Relaxed crystal structures

Pb7Ti8GeO32 (Fmm2), relaxed in HSE06:
{"group": "Fmm2", "cell": {"a": 13.331, "b": 13.38, "c": 12.593}, "sites": [["Pb", "4a", 0, 0, 0], ["Pb", "8b", 0.25, 0.25, 0.2497], ["Pb", "8c", 0, 0.2461, 0.3745], ["Pb", "8d", 0.2428, 0, 0.623], ["Ti", "4a", 0, 0, 0.2472], ["Ti", "4a", 0, 0, 0.7462], ["Ti", "8b", 0.25, 0.25, 0.4977], ["Ti", "8c", 0, 0.2426, 0.6192], ["Ti", "8d", 0.2418, 0, 0.3748], ["Ge", "4a", 0, 0, 0.4965], ["O", "8c", 0, 0.0894, 0.377], ["O", "8c", 0, 0.0927, 0.6155], ["O", "8c", 0, 0.0955, 0.8603], ["O", "8c", 0, 0.0989, 0.1379], ["O", "8d", 0.142, 0, 0.4874], ["O", "8d", 0.15, 0, 0.7596], ["O", "8d", 0.1512, 0, 0.2589], ["O", "8d", 0.158, 0, 0.9881], ["O", "16e", 0.0941, 0.2466, 0.7373], ["O", "16e", 0.0996, 0.2461, 0.0094], ["O", "16e", 0.2457, 0.1506, 0.3848], ["O", "16e", 0.2488, 0.155, 0.6129]]}

Pb8Ti7GeO32 (Fmm2), relaxed in HSE06:
{"group": "Fmm2", "cell": {"a": 13.419, "b": 13.425, "c": 12.697}, "sites": [["Pb", "4a", 0, 0, 0], ["Pb", "4a", 0, 0, 0.4964], ["Pb", "8b", 0.25, 0.25, 0.2477], ["Pb", "8c", 0, 0.2477, 0.1231], ["Pb", "8d", 0.2493, 0, 0.3727], ["Ti", "4a", 0, 0, 0.7465], ["Ti", "8b", 0.25, 0.25, 0.4956], ["Ti", "8c", 0, 0.2492, 0.371], ["Ti", "8d", 0.2493, 0, 0.6217], ["Ge", "4a", 0, 0, 0.2464], ["O", "8c", 0, 0.1475, 0.2569], ["O", "8c", 0, 0.1528, 0.758], ["O", "8c", 0, 0.1553, 0.4871], ["O", "8c", 0, 0.1558, 0.9846], ["O", "8d", 0.0933, 0, 0.3586], ["O", "8d", 0.0945, 0, 0.8618], ["O", "8d", 0.0965, 0, 0.1358], ["O", "8d", 0.0989, 0, 0.6329], ["O", "16e", 0.1513, 0.2493, 0.3826], ["O", "16e", 0.1553, 0.2499, 0.1109], ["O", "16e", 0.2496, 0.0948, 0.7361], ["O", "16e", 0.2496, 0.0984, 0.0078]]}

Pb8ThTi7O32 (Fmm2), relaxed in HSE06:
{"group": "Fmm2", "cell": {"a": 13.546, "b": 13.583, "c": 12.929}, "sites": [["Pb", "4a", 0, 0, 0], ["Pb", "4a", 0, 0, 0.482], ["Pb", "8b", 0.25, 0.25, 0.2393], ["Pb", "8c", 0, 0.2405, 0.365], ["Pb", "8d", 0.247, 0, 0.1144], ["Th", "4a", 0, 0, 0.7435], ["Ti", "4a", 0, 0, 0.2445], ["Ti", "8b", 0.25, 0.25, 0.4915], ["Ti", "8c", 0, 0.2422, 0.1127], ["Ti", "8d", 0.2486, 0, 0.8729], ["O", "8c", 0, 0.1452, 0.2282], ["O", "8c", 0, 0.155, 0.9989], ["O", "8c", 0, 0.156, 0.5029], ["O", "8c", 0, 0.1681, 0.7287], ["O", "8d", 0.0956, 0, 0.1293], ["O", "8d", 0.0989, 0, 0.3519], ["O", "8d", 0.1013, 0, 0.6061], ["O", "8d", 0.1077, 0, 0.8794], ["O", "16e", 0.1522, 0.2448, 0.1032], ["O", "16e", 0.1551, 0.2486, 0.3754], ["O", "16e", 0.241, 0.0937, 0.7505], ["O", "16e", 0.2466, 0.1, 0.4789]]}

Pb9Ti7O32 (Fmm2), no spin, relaxed in HSE06:
{"group": "Fmm2", "cell": {"a": 13.517, "b": 13.516, "c": 12.821}, "sites": [["Pb", "4a", 0, 0, 0], ["Pb", "4a", 0, 0, 0.4925], ["Pb", "8b", 0.25, 0.25, 0.2459], ["Pb", "8c", 0, 0.2454, 0.3717], ["Pb", "8d", 0.2473, 0, 0.1207], ["Pb", "4a", 0, 0, 0.7481], ["Ti", "4a", 0, 0, 0.2491], ["Ti", "8b", 0.25, 0.25, 0.4979], ["Ti", "8c", 0, 0.245, 0.1206], ["Ti", "8d", 0.2509, 0, 0.8751], ["O", "8c", 0, 0.1484, 0.2352], ["O", "8c", 0, 0.1556, 1.0071], ["O", "8c", 0, 0.1556, 0.5085], ["O", "8c", 0, 0.1606, 0.7366], ["O", "8d", 0.0944, 0, 0.1335], ["O", "8d", 0.0985, 0, 0.3594], ["O", "8d", 0.0994, 0, 0.6208], ["O", "8d", 0.1034, 0, 0.8742], ["O", "16e", 0.1519, 0.2469, 0.1103], ["O", "16e", 0.1553, 0.249, 0.3824], ["O", "16e", 0.2469, 0.0941, 0.7574], ["O", "16e", 0.2484, 0.099, 0.4855]]}

Pb7Ti9O32 (Fmm2), no spin, relaxed in HSE06:
{"group": "Fmm2", "cell": {"a": 13.36, "b": 13.497, "c": 12.604}, "sites": [["Pb", "4a", 0, 0, 0], ["Pb", "8b", 0.25, 0.25, 0.253], ["Pb", "8c", 0, 0.2497, 0.3784], ["Pb", "8d", 0.2455, 0, 0.6271], ["Ti", "4a", 0, 0, 0.2694], ["Ti", "4a", 0, 0, 0.7444], ["Ti", "8b", 0.25, 0.25, 0.5011], ["Ti", "8c", 0, 0.2649, 0.6245], ["Ti", "8d", 0.2441, 0, 0.3785], ["Ti", "4a", 0, 0, 0.5145], ["O", "8c", 0, 0.0923, 0.3765], ["O", "8c", 0, 0.0912, 0.6258], ["O", "8c", 0, 0.0951, 0.8644], ["O", "8c", 0, 0.0979, 0.1369], ["O", "8d", 0.1445, 0, 0.4901], ["O", "8d", 0.151, 0, 0.7626], ["O", "8d", 0.1501, 0, 0.2631], ["O", "8d", 0.1579, 0, 0.9918], ["O", "16e", 0.094, 0.2498, 0.7409], ["O", "16e", 0.0995, 0.2457, 0.0126], ["O", "16e", 0.2467, 0.1508, 0.3882], ["O", "16e", 0.2487, 0.1549, 0.6163]]}

Pb7Ti8SiO32 (Fmm2), relaxed in HSE06:
{"group": "Fmm2", "cell": {"a": 13.285, "b": 13.372, "c": 12.544}, "sites": [["Pb", "4a", 0, 0, 0], ["Pb", "8b", 0.25, 0.25, 0.2471], ["Pb", "8c", 0, 0.2436, 0.3716], ["Pb", "8d", 0.2403, 0, 0.62], ["Ti", "4a", 0, 0, 0.2444], ["Ti", "4a", 0, 0, 0.7477], ["Ti", "8b", 0.25, 0.25, 0.4951], ["Ti", "8c", 0, 0.2352, 0.6148], ["Ti", "8d", 0.238, 0, 0.374], ["Si", "4a", 0, 0, 0.4917], ["O", "8c", 0, 0.0868, 0.3802], ["O", "8c", 0, 0.0904, 0.6035], ["O", "8c", 0, 0.0956, 0.8582], ["O", "8c", 0, 0.0988, 0.1376], ["O", "8d", 0.1364, 0, 0.4848], ["O", "8d", 0.1492, 0, 0.7568], ["O", "8d", 0.1517, 0, 0.2562], ["O", "8d", 0.1591, 0, 0.9858], ["O", "16e", 0.0937, 0.2441, 0.7344], ["O", "16e", 0.0998, 0.2451, 0.0064], ["O", "16e", 0.2438, 0.1504, 0.3822], ["O", "16e", 0.2485, 0.1549, 0.6102]]}

Pb8Ti7SnO32 (Fmm2), relaxed in HSE06:
{"group": "Fmm2", "cell": {"a": 13.476, "b": 13.478, "c": 12.782}, "sites": [["Pb", "4a", 0, 0, 0], ["Pb", "4a", 0, 0, 0.4956], ["Pb", "8b", 0.25, 0.25, 0.2478], ["Pb", "8c", 0, 0.2485, 0.1226], ["Pb", "8d", 0.2478, 0, 0.3731], ["Ti", "4a", 0, 0, 0.2507], ["Ti", "8b", 0.25, 0.25, 0.4998], ["Ti", "8c", 0, 0.2499, 0.876], ["Ti", "8d", 0.247, 0, 0.1232], ["Sn", "4a", 0, 0, 0.7494], ["O", "8c", 0, 0.0945, 0.1347], ["O", "8c", 0, 0.0974, 0.6275], ["O", "8c", 0, 0.0986, 0.3614], ["O", "8c", 0, 0.1009, 0.8702], ["O", "8d", 0.1502, 0, 0.2372], ["O", "8d", 0.1555, 0, 0.5096], ["O", "8d", 0.1551, 0, 0.7387], ["O", "8d", 0.1558, 0, 0.0098], ["O", "16e", 0.0944, 0.248, 0.7593], ["O", "16e", 0.0989, 0.2492, 0.4874], ["O", "16e", 0.2484, 0.1517, 0.1124], ["O", "16e", 0.2494, 0.1552, 0.3844]]}

Pb8HfTi7O32 (Fmm2), relaxed in HSE06:
{"group": "Fmm2", "cell": {"a": 13.481, "b": 13.486, "c": 12.804}, "sites": [["Pb", "4a", 0, 0, 0], ["Pb", "4a", 0, 0, 0.4932], ["Pb", "8b", 0.25, 0.25, 0.2462], ["Pb", "8c", 0, 0.2484, 0.121], ["Pb", "8d", 0.2466, 0, 0.3715], ["Hf", "4a", 0, 0, 0.7482], ["Ti", "4a", 0, 0, 0.2498], ["Ti", "8b", 0.25, 0.25, 0.4983], ["Ti", "8c", 0, 0.2488, 0.8754], ["Ti", "8d", 0.2467, 0, 0.1218], ["O", "8c", 0, 0.0948, 0.1337], ["O", "8c", 0, 0.098, 0.625], ["O", "8c", 0, 0.0986, 0.3597], ["O", "8c", 0, 0.1022, 0.8703], ["O", "8d", 0.1495, 0, 0.2355], ["O", "8d", 0.1554, 0, 0.5085], ["O", "8d", 0.1555, 0, 0.0074], ["O", "8d", 0.1564, 0, 0.7364], ["O", "16e", 0.0944, 0.2475, 0.7577], ["O", "16e", 0.0992, 0.2489, 0.4858], ["O", "16e", 0.2482, 0.1516, 0.1107], ["O", "16e", 0.2496, 0.1551, 0.3827]]}

Pb8ZrTi7O32 (Fmm2), relaxed in HSE06:
{"group": "Fmm2", "cell": {"a": 13.486, "b": 13.489, "c": 12.809}, "sites": [["Pb", "4a", 0, 0, 0], ["Pb", "4a", 0, 0, 0.4928], ["Pb", "8b", 0.25, 0.25, 0.2459], ["Pb", "8c", 0, 0.2483, 0.1207], ["Pb", "8d", 0.2463, 0, 0.3712], ["Zr", "4a", 0, 0, 0.7481], ["Ti", "4a", 0, 0, 0.2496], ["Ti", "8b", 0.25, 0.25, 0.498], ["Ti", "8c", 0, 0.2489, 0.8752], ["Ti", "8d", 0.2465, 0, 0.1214], ["O", "8c", 0, 0.0948, 0.1335], ["O", "8c", 0, 0.098, 0.6244], ["O", "8c", 0, 0.0986, 0.3594], ["O", "8c", 0, 0.1025, 0.8707], ["O", "8d", 0.1493, 0, 0.2352], ["O", "8d", 0.1555, 0, 0.007], ["O", "8d", 0.1553, 0, 0.5082], ["O", "8d", 0.1571, 0, 0.736], ["O", "16e", 0.0944, 0.2474, 0.7574], ["O", "16e", 0.0992, 0.2488, 0.4855], ["O", "16e", 0.2481, 0.1516, 0.1104], ["O", "16e", 0.2495, 0.1551, 0.3824]]}
